Relaxed structures: Pnnm CaCl2(100) on R3c LiNbO3(11-20)

3 cells of CaCl2(100) on 2 of LiNbO3(11-20), with [01-1] along [2-201]; the film is strained by +4.1% and −2.6% in the plane and −0.8% along its normal. The learned potential PET-MAD placed the film on the substrate, for up to three pairs of terminations. DFT then relaxed up to 6 Å on each side of the interface, with the rest of the substrate held and the rest of the film rigid, and the same atoms of each slab alone.

The interface (18 Ca, 36 Cl, 32 Li, 32 Nb and 96 O atoms), relaxed in r2SCAN+rVV10:
214
Lattice="0.6924 7.4553 0 -10.9407 0 0 0 0 53.76" pbc="T T F"
O -6.306 2.167 6.997
O -0.836 2.167 6.997
O -6.126 6.324 7.653
O -0.656 6.324 7.653
O -9.758 4.056 7.882
O -4.288 4.056 7.882
Nb -10.643 2.277 8.29
Nb -5.172 2.277 8.29
O -10.072 0.359 8.486
O -4.601 0.359 8.486
Nb -10.145 5.881 8.531
Nb -4.675 5.881 8.531
Li -7.466 7.313 8.623
Li -1.996 7.313 8.623
Li -7.951 3.81 8.742
Li -2.48 3.81 8.742
O -8.115 5.597 9.472
O -2.645 5.597 9.472
O -6.381 2.819 9.603
O -0.911 2.819 9.603
O -9.077 2.665 10.06
O -3.607 2.665 10.06
O -5.37 5.579 10.226
O 0.1 5.579 10.226
O -7.497 0.346 10.449
O -2.026 0.346 10.449
Nb -7.687 2.105 11.123
Nb -2.216 2.105 11.123
Li -10.578 3.649 11.074
Li -5.108 3.649 11.074
Nb -7.327 5.847 11.137
Nb -1.856 5.847 11.137
Li -4.879 7.437 11.285
Li 0.591 7.437 11.285
O -7.246 4.085 11.776
O -1.776 4.085 11.776
O -5.74 1.8 12.034
O -0.269 1.8 12.034
O -8.776 6.519 12.12
O -3.305 6.519 12.12
O -6.029 6.498 12.698
O -0.559 6.498 12.698
O -8.493 1.79 12.784
O -3.023 1.79 12.784
O -9.959 4.075 13.027
O -4.489 4.075 13.027
Li -8.202 0.002 13.691
Li -2.732 0.002 13.691
Nb -10.393 2.104 13.691
Nb -4.922 2.104 13.691
Li -7.856 3.73 13.691
Li -2.385 3.73 13.691
Nb -10.046 5.832 13.691
Nb -4.576 5.832 13.691
O -10.306 0.347 14.354
O -4.835 0.347 14.354
O -8.149 5.518 14.593
O -2.679 5.518 14.593
O -6.381 2.759 14.681
O -0.91 2.759 14.681
O -9.116 2.759 15.257
O -3.646 2.759 15.257
O -5.414 5.518 15.344
O 0.056 5.518 15.344
O -7.571 0.347 15.583
O -2.1 0.347 15.583
Li -10.937 0.002 16.247
Li -5.467 0.002 16.247
Nb -7.657 2.104 16.247
Nb -2.187 2.104 16.247
Li -10.591 3.73 16.247
Li -5.12 3.73 16.247
Nb -7.311 5.832 16.247
Nb -1.841 5.832 16.247
O -7.224 4.075 16.91
O -1.754 4.075 16.91
O -5.761 1.791 17.149
O -0.29 1.791 17.149
O -8.77 6.486 17.237
O -3.299 6.486 17.237
O -6.035 6.486 17.813
O -0.564 6.486 17.813
O -8.496 1.791 17.901
O -3.025 1.791 17.901
O -9.959 4.075 18.14
O -4.489 4.075 18.14
Li -8.202 0.002 18.803
Li -2.732 0.002 18.803
Nb -10.393 2.104 18.803
Nb -4.922 2.104 18.803
Li -7.856 3.73 18.803
Li -2.385 3.73 18.803
Nb -10.046 5.832 18.803
Nb -4.576 5.832 18.803
O -10.306 0.347 19.467
O -4.835 0.347 19.467
O -8.149 5.518 19.706
O -2.679 5.518 19.706
O -6.381 2.759 19.793
O -0.91 2.759 19.793
O -9.116 2.759 20.369
O -3.646 2.759 20.369
O -5.414 5.518 20.457
O 0.056 5.518 20.457
O -7.571 0.347 20.696
O -2.1 0.347 20.696
Li -10.937 0.002 21.359
Li -5.467 0.002 21.359
Nb -7.657 2.104 21.359
Nb -2.187 2.104 21.359
Li -10.591 3.73 21.359
Li -5.12 3.73 21.359
Nb -7.311 5.832 21.359
Nb -1.841 5.832 21.359
O -7.224 4.075 22.023
O -1.754 4.075 22.023
O -5.764 1.782 22.239
O -0.298 1.787 22.32
O -8.786 6.475 22.326
O -3.307 6.484 22.326
O -6.035 6.496 22.931
O -0.577 6.503 22.916
O -8.493 1.793 23.029
O -2.983 1.818 23.037
O -4.483 4.065 23.248
O -10.012 4.05 23.296
Li -2.715 0.027 23.925
Nb -4.935 2.102 23.894
Li -2.369 3.743 23.882
Nb -10.068 5.828 23.907
Nb -4.564 5.831 23.903
Li -8.114 0.049 23.965
Nb -10.347 2.061 23.956
Li -7.84 3.664 23.95
O -4.76 0.341 24.544
O -10.262 0.315 24.599
O -8.158 5.474 24.727
O -2.652 5.53 24.785
O -6.362 2.67 24.902
O -0.842 2.7 25.081
O -9.13 2.675 25.543
O -3.723 2.798 25.534
O -5.326 5.546 25.581
O 0.062 5.594 25.575
O -2.029 0.385 25.941
O -7.381 0.3 25.955
Li -10.567 3.867 26.338
Li -4.757 7.398 26.331
Li -5.244 3.771 26.356
Nb -7.378 5.832 26.375
Nb -2.24 2.224 26.466
Nb -1.954 5.934 26.478
Li -10.191 7.175 26.589
Nb -7.699 2.124 26.665
O -7.091 4.05 27.041
O -1.717 4.14 27.101
O -8.675 6.441 27.365
O -3.401 6.504 27.398
Cl -5.382 1.867 27.891
O -8.296 1.53 28.2
O -2.379 1.935 28.258
Cl -9.951 3.747 28.508
Cl -0.666 6.542 28.663
Ca -3.783 0.261 29.367
Ca -1.451 3.73 29.473
Ca -8.481 2.216 30.322
Cl -3.118 5.4 30.846
Cl -6.503 0.411 31.026
Cl -10.096 0.017 31.118
Cl -2.896 1.898 31.387
Cl -6.655 4.089 31.473
Cl -10.567 3.531 31.614
Ca -7.452 6.404 32.719
Ca -4.187 3.911 32.848
Ca -0.629 1.448 32.94
Cl -9.278 1.041 34.262
Cl -1.753 3.526 34.262
Cl -5.169 6.011 34.262
Cl -5.513 2.283 34.538
Cl -8.929 4.768 34.538
Cl -1.404 7.253 34.538
Ca -4.455 0.188 35.938
Ca -7.871 2.673 35.938
Ca -0.346 5.158 35.938
Cl -6.813 0.578 37.337
Cl -10.229 3.063 37.337
Cl -2.705 5.549 37.337
Cl -3.051 1.825 37.614
Cl -6.467 4.31 37.614
Cl -9.883 6.795 37.614
Ca -0.695 1.433 39.017
Ca -4.111 3.918 39.017
Ca -7.527 6.403 39.017
Cl -9.278 1.041 40.419
Cl -1.753 3.526 40.419
Cl -5.169 6.011 40.419
Cl -5.513 2.283 40.695
Cl -8.929 4.768 40.695
Cl -1.404 7.253 40.695
Ca -4.439 0.199 42.095
Ca -7.855 2.684 42.095
Ca -0.331 5.169 42.095
Cl -6.74 0.665 43.596
Cl -10.156 3.151 43.596
Cl -2.632 5.636 43.596
Cl -3.046 1.871 43.707
Cl -6.462 4.356 43.707
Cl -9.878 6.841 43.707
Ca -0.677 1.499 45.189
Ca -4.093 3.985 45.189
Ca -7.509 6.47 45.189
Cl -9.608 0.668 46.727
Cl -2.083 3.153 46.727
Cl -5.5 5.638 46.727

The strained slab of Pnnm CaCl2(100) alone (18 Ca and 36 Cl atoms), relaxed in r2SCAN+rVV10:
54
Lattice="0.6924 7.4553 0 -10.9407 0 0 0 0 32" pbc="T T F"
Cl -5.846 1.938 6.756
Cl -9.268 4.412 6.757
Cl -1.748 6.889 6.752
Ca -4.453 0.269 8.285
Ca -7.871 2.747 8.287
Ca -0.346 5.235 8.289
Cl -6.822 0.634 9.77
Cl -10.236 3.123 9.774
Cl -2.71 5.609 9.771
Cl -2.983 1.921 9.868
Cl -6.404 4.398 9.875
Cl -9.818 6.894 9.866
Ca -0.695 1.446 11.378
Ca -4.112 3.931 11.375
Ca -7.528 6.416 11.374
Cl -9.293 1.041 12.783
Cl -1.768 3.526 12.783
Cl -5.184 6.011 12.783
Cl -5.527 2.283 13.059
Cl -8.944 4.768 13.059
Cl -1.419 7.253 13.059
Ca -4.469 0.188 14.46
Ca -7.885 2.673 14.46
Ca -0.361 5.158 14.46
Cl -6.828 0.578 15.859
Cl -10.244 3.063 15.859
Cl -2.72 5.548 15.859
Cl -3.066 1.824 16.135
Cl -6.482 4.309 16.135
Cl -9.898 6.795 16.135
Ca -0.709 1.433 17.538
Ca -4.126 3.918 17.538
Ca -7.542 6.403 17.538
Cl -9.293 1.041 18.94
Cl -1.768 3.526 18.94
Cl -5.184 6.011 18.94
Cl -5.527 2.283 19.216
Cl -8.944 4.768 19.216
Cl -1.419 7.253 19.216
Ca -4.454 0.199 20.616
Ca -7.87 2.684 20.616
Ca -0.346 5.169 20.616
Cl -6.755 0.665 22.118
Cl -10.171 3.15 22.118
Cl -2.647 5.636 22.118
Cl -3.061 1.87 22.229
Cl -6.477 4.356 22.229
Cl -9.893 6.841 22.229
Ca -0.691 1.499 23.71
Ca -4.107 3.984 23.71
Ca -7.524 6.469 23.71
Cl -9.623 0.668 25.248
Cl -2.098 3.153 25.248
Cl -5.514 5.638 25.248

The interface (18 Ca, 36 Cl, 32 Li, 32 Nb and 96 O atoms), relaxed in r2SCAN+rVV10:
214
Lattice="0.6924 7.4553 0 -10.9407 0 0 0 0 53.76" pbc="T T F"
O -6.196 6.531 7.396
O -0.726 6.531 7.396
O -8.473 2.186 7.522
O -3.003 2.186 7.522
O -10.359 4.113 7.628
O -4.888 4.113 7.628
Li -8.11 0.301 8.137
Li -2.639 0.301 8.137
Li -7.414 3.794 8.163
Li -1.944 3.794 8.163
Nb -10.286 5.929 8.309
Nb -4.816 5.929 8.309
Nb -10.018 2.321 8.436
Nb -4.548 2.321 8.436
O -10.21 0.363 8.467
O -4.74 0.363 8.467
O -8.235 5.439 9.158
O -2.764 5.439 9.158
O -6.423 2.683 9.368
O -0.952 2.683 9.368
O -5.487 5.618 10.006
O -0.017 5.618 10.006
O -9.235 2.798 10.061
O -3.764 2.798 10.061
O -7.661 0.341 10.192
O -2.19 0.341 10.192
Nb -7.44 5.818 10.795
Nb -1.97 5.818 10.795
Nb -7.544 2.082 10.875
Nb -2.074 2.082 10.875
Li -5.211 3.826 10.954
Li 0.259 3.826 10.954
Li -4.908 7.361 11.029
Li 0.563 7.361 11.029
O -7.237 4.102 11.536
O -1.767 4.102 11.536
O -5.798 1.732 11.805
O -0.328 1.732 11.805
O -8.825 6.504 11.845
O -3.355 6.504 11.845
O -8.508 1.812 12.529
O -3.038 1.812 12.529
O -6.039 6.462 12.453
O -0.569 6.462 12.453
O -9.959 4.075 12.783
O -4.489 4.075 12.783
Li -8.202 0.002 13.446
Li -2.732 0.002 13.446
Nb -10.393 2.104 13.446
Nb -4.922 2.104 13.446
Li -7.856 3.73 13.446
Li -2.385 3.73 13.446
Nb -10.046 5.832 13.446
Nb -4.576 5.832 13.446
O -10.306 0.347 14.11
O -4.835 0.347 14.11
O -8.149 5.518 14.349
O -2.679 5.518 14.349
O -6.381 2.759 14.436
O -0.91 2.759 14.436
O -9.116 2.759 15.012
O -3.646 2.759 15.012
O -5.414 5.518 15.1
O 0.056 5.518 15.1
O -7.571 0.347 15.339
O -2.1 0.347 15.339
Li -10.937 0.002 16.002
Li -5.467 0.002 16.002
Nb -7.657 2.104 16.002
Nb -2.187 2.104 16.002
Li -10.591 3.73 16.002
Li -5.12 3.73 16.002
Nb -7.311 5.832 16.002
Nb -1.841 5.832 16.002
O -7.224 4.075 16.666
O -1.754 4.075 16.666
O -5.761 1.791 16.905
O -0.29 1.791 16.905
O -8.77 6.486 16.992
O -3.299 6.486 16.992
O -6.035 6.486 17.569
O -0.564 6.486 17.569
O -8.496 1.791 17.656
O -3.025 1.791 17.656
O -9.959 4.075 17.895
O -4.489 4.075 17.895
Li -8.202 0.002 18.559
Li -2.732 0.002 18.559
Nb -10.393 2.104 18.559
Nb -4.922 2.104 18.559
Li -7.856 3.73 18.559
Li -2.385 3.73 18.559
Nb -10.046 5.832 18.559
Nb -4.576 5.832 18.559
O -10.306 0.347 19.222
O -4.835 0.347 19.222
O -6.381 2.759 19.549
O -0.91 2.759 19.549
O -8.149 5.518 19.461
O -2.679 5.518 19.461
O -9.116 2.759 20.125
O -3.646 2.759 20.125
O -5.414 5.518 20.212
O 0.056 5.518 20.212
O -7.571 0.347 20.451
O -2.1 0.347 20.451
Li -10.937 0.002 21.115
Li -5.467 0.002 21.115
Nb -7.657 2.104 21.115
Nb -2.187 2.104 21.115
Li -10.591 3.73 21.115
Li -5.12 3.73 21.115
Nb -7.311 5.832 21.115
Nb -1.841 5.832 21.115
O -7.224 4.075 21.778
O -1.754 4.075 21.778
O -0.308 1.776 22.04
O -5.8 1.827 22.059
O -8.772 6.437 22.135
O -3.312 6.522 22.079
O -6.054 6.532 22.645
O -0.61 6.47 22.71
O -8.523 1.789 22.779
O -3.062 1.804 22.758
O -10.019 4.04 23.044
O -4.562 4.106 22.994
Li -7.907 3.691 23.586
Nb -4.567 5.878 23.604
Li -7.535 7.454 23.603
Nb -10.342 2.044 23.698
Nb -4.867 2.129 23.729
Li -2.428 3.713 23.655
Nb -10.122 5.798 23.729
Li -2.059 7.444 23.71
O -10.296 0.282 24.34
O -4.812 0.378 24.332
O -2.727 5.456 24.504
O -1.032 2.583 24.59
O -8.193 5.337 24.591
O -6.507 2.706 24.674
O -3.755 2.794 25.236
O -9.289 2.687 25.339
O -5.411 5.743 25.271
O 0.086 5.515 25.402
O -7.735 0.331 25.529
O -2.283 0.226 25.655
Nb -7.568 2.109 26.146
Nb -7.284 5.802 26.106
Nb -2.028 2.077 26.159
Li -4.7 4.253 26.234
Nb -2.034 5.775 26.237
Li -10.564 3.771 26.422
Li -5.229 0.152 26.562
Li -10.146 7.32 26.556
O -1.703 3.971 26.742
O -6.641 4.215 26.95
O -3.567 6.023 27.1
O -8.533 6.383 27.318
O -0.795 1.598 27.422
O -6.529 1.503 27.513
Cl -3.778 1.682 27.994
Cl -8.977 3.034 28.285
Cl -0.633 6.239 28.427
Ca -5.989 3.126 29.001
Ca -9.014 5.675 29.37
Ca -1.632 1.337 29.599
Cl -6.465 5.532 30.336
Cl -3.218 3.305 30.69
Cl -10.405 0.373 30.872
Cl -10.478 4.123 31.08
Cl -6.92 1.836 31.162
Cl -2.684 7.046 31.17
Ca -5.153 7.119 32.386
Ca -1.829 4.749 32.452
Ca -9.294 2.167 32.556
Cl -8.243 0.09 33.869
Cl -0.719 2.575 33.869
Cl -4.135 5.06 33.869
Cl -4.484 1.333 34.146
Cl -7.9 3.818 34.146
Cl -0.376 6.303 34.146
Ca -2.126 0.943 35.546
Ca -5.542 3.428 35.546
Ca -8.958 5.913 35.546
Cl -10.708 0.552 36.945
Cl -3.183 3.038 36.945
Cl -6.6 5.523 36.945
Cl -6.945 1.791 37.221
Cl -10.361 4.277 37.221
Cl -2.837 6.762 37.221
Ca -9.302 2.183 38.624
Ca -1.777 4.668 38.624
Ca -5.194 7.154 38.624
Cl -8.243 0.09 40.026
Cl -0.719 2.575 40.026
Cl -4.135 5.06 40.026
Cl -4.484 1.333 40.303
Cl -7.9 3.818 40.303
Cl -0.376 6.303 40.303
Ca -2.141 0.932 41.703
Ca -5.557 3.417 41.703
Ca -8.973 5.902 41.703
Cl -10.781 0.465 43.204
Cl -3.256 2.95 43.204
Cl -6.672 5.436 43.204
Cl -6.951 1.745 43.315
Cl -10.367 4.231 43.315
Cl -2.842 6.716 43.315
Ca -9.32 2.117 44.797
Ca -1.796 4.602 44.797
Ca -5.212 7.087 44.797
Cl -7.913 0.463 46.335
Cl -0.389 2.948 46.335
Cl -3.805 5.433 46.335
